Relaxed structures: Fddd Sc2Te3(001) on Pm-3m SrZrO3(110)

1 cell of Sc2Te3(001) on 2 of SrZrO3(110), with [1-10] along [1-11]; the film is strained by +0.2% and +0.2% in the plane and +0.1% along its normal. The learned potential PET-MAD placed the film on the substrate, for up to three pairs of terminations. DFT then relaxed up to 6 Å on each side of the interface, with the rest of the substrate held and the rest of the film rigid, and the same atoms of each slab alone.

The interface (42 O, 16 Sc, 14 Sr, 24 Te and 14 Zr atoms), relaxed in r2SCAN+rVV10:
110
Lattice="4.1398 5.8546 0 -4.1398 5.8546 0 0 0 57.6" pbc="T T F"
O -2.065 4.827 6.953
O 2.075 4.827 6.953
O 0.002 2.68 7.661
O 0.002 8.534 7.661
Sr 0.002 0.119 7.809
Sr 0.002 5.974 7.809
Zr -2.068 3.133 7.864
Zr 2.072 3.133 7.864
O -2.068 7.019 9.023
O 2.071 7.019 9.023
O -2.071 4.005 9.624
O 2.069 4.005 9.624
O 0 5.761 10.742
Zr -2.07 5.888 10.701
Zr 2.07 5.888 10.701
O 0.001 11.615 10.742
Sr 0 3.079 10.908
Sr 0 8.934 10.908
O -2.07 4.391 12.218
O 2.07 4.391 12.218
O -2.07 7.318 12.218
O 2.07 7.318 12.218
Sr 0 0 13.681
Zr -2.07 2.927 13.681
O 0 2.927 13.681
Zr 2.07 2.927 13.681
Sr 0 5.855 13.681
O 0 8.782 13.681
O -2.07 4.391 15.145
O 2.07 4.391 15.145
O -2.07 7.318 15.145
O 2.07 7.318 15.145
O 0 0 16.609
Sr 0 2.927 16.609
Zr -2.07 5.855 16.609
O 0 5.855 16.609
Zr 2.07 5.855 16.609
Sr 0 8.782 16.609
O -2.07 4.391 18.072
O 2.07 4.391 18.072
O -2.07 7.318 18.072
O 2.07 7.318 18.072
Sr 0 0 19.536
Zr -2.07 2.927 19.536
O 0 2.927 19.536
Zr 2.07 2.927 19.536
Sr 0 5.855 19.536
O 0 8.782 19.536
O -2.07 4.391 21
O 2.07 4.391 21
O -2.07 7.318 21
O 2.07 7.318 21
Sr 0.018 3.04 22.377
O 0 5.848 22.36
Sr -0.019 8.909 22.449
Zr -2.059 5.857 22.456
Zr 2.07 5.863 22.469
O 0.002 11.639 22.511
O -1.97 4.086 23.633
O 1.965 4.144 23.74
O 1.952 6.909 24.22
O -1.998 6.951 24.218
O -0.012 2.523 24.846
Sr -0.02 5.77 25.094
O -0.008 8.959 25.054
Sr -3.998 5.742 25.263
Zr 2.095 8.744 25.258
Zr 1.969 2.943 25.359
O -1.767 4.491 26.414
O 1.155 4.248 26.641
Sc -0.455 4.306 27.918
Te -0.861 7.343 27.949
Te -0.944 1.395 27.951
Te -2.82 4.36 29.946
Sc -2.905 7.264 30.035
Sc 1.194 7.323 30.053
Te 1.363 4.38 30.193
Te -0.845 1.445 32.061
Sc -0.848 4.361 32.053
Te -0.862 7.289 32.08
Te -2.922 4.364 34.161
Te 1.202 4.369 34.161
Sc -2.927 7.291 34.18
Te -0.87 1.432 36.215
Sc -0.861 4.364 36.21
Te -0.84 7.297 36.213
Sc -0.858 10.22 36.223
Sc -2.925 7.294 38.249
Te -2.936 4.367 38.273
Te 1.215 4.365 38.273
Te -0.85 1.436 40.348
Te -0.868 7.296 40.346
Sc -0.856 10.22 40.367
Te -2.909 4.368 42.401
Te 1.199 4.361 42.403
Sc -2.927 7.293 42.399
Sc 1.21 7.29 42.407
Sc -0.857 10.217 44.436
Te -0.868 1.44 44.458
Te -0.852 7.289 44.459
Te -2.942 4.346 46.538
Te 1.226 4.387 46.54
Sc 1.213 7.293 46.466
Te -0.736 1.451 48.449
Te -0.975 7.283 48.451
Sc -0.856 4.369 48.661
Sc -0.859 10.222 48.658
Sc 1.213 7.3 50.152
Te -2.92 4.199 50.703
Te 1.204 4.539 50.701

The strained slab of Fddd Sc2Te3(001) alone (16 Sc and 24 Te atoms), relaxed in r2SCAN+rVV10:
40
Lattice="4.1398 5.8546 0 -4.1398 5.8546 0 0 0 35.84" pbc="T T F"
Te -0.864 1.599 6.526
Te -0.85 7.097 6.525
Sc -0.857 4.348 7.033
Sc -2.928 7.275 8.575
Sc 1.213 7.276 8.564
Te -3.038 4.336 8.756
Te 1.323 4.359 8.758
Te -0.843 1.437 10.685
Te -0.873 7.26 10.685
Sc -0.858 4.348 10.76
Te -2.922 4.346 12.772
Te 1.202 4.351 12.772
Sc -2.927 7.274 12.791
Te -0.869 1.415 14.825
Sc -0.861 4.346 14.821
Te -0.84 7.279 14.824
Sc -0.858 10.202 14.834
Te -2.936 4.349 16.884
Te 1.215 4.348 16.883
Sc -2.925 7.276 16.86
Te -0.85 1.419 18.959
Te -0.868 7.279 18.956
Sc -0.856 10.202 18.978
Te 1.199 4.343 21.013
Te -2.909 4.35 21.012
Sc -2.927 7.275 21.01
Sc 1.21 7.272 21.017
Sc -0.857 10.199 23.046
Te -0.868 1.422 23.068
Te -0.852 7.272 23.07
Te -2.942 4.329 25.148
Sc 1.213 7.276 25.077
Te 1.226 4.37 25.151
Te -0.736 1.433 27.06
Te -0.975 7.265 27.062
Sc -0.856 4.352 27.272
Sc -0.859 10.204 27.269
Sc 1.213 7.282 28.763
Te -2.92 4.181 29.314
Te 1.204 4.521 29.312
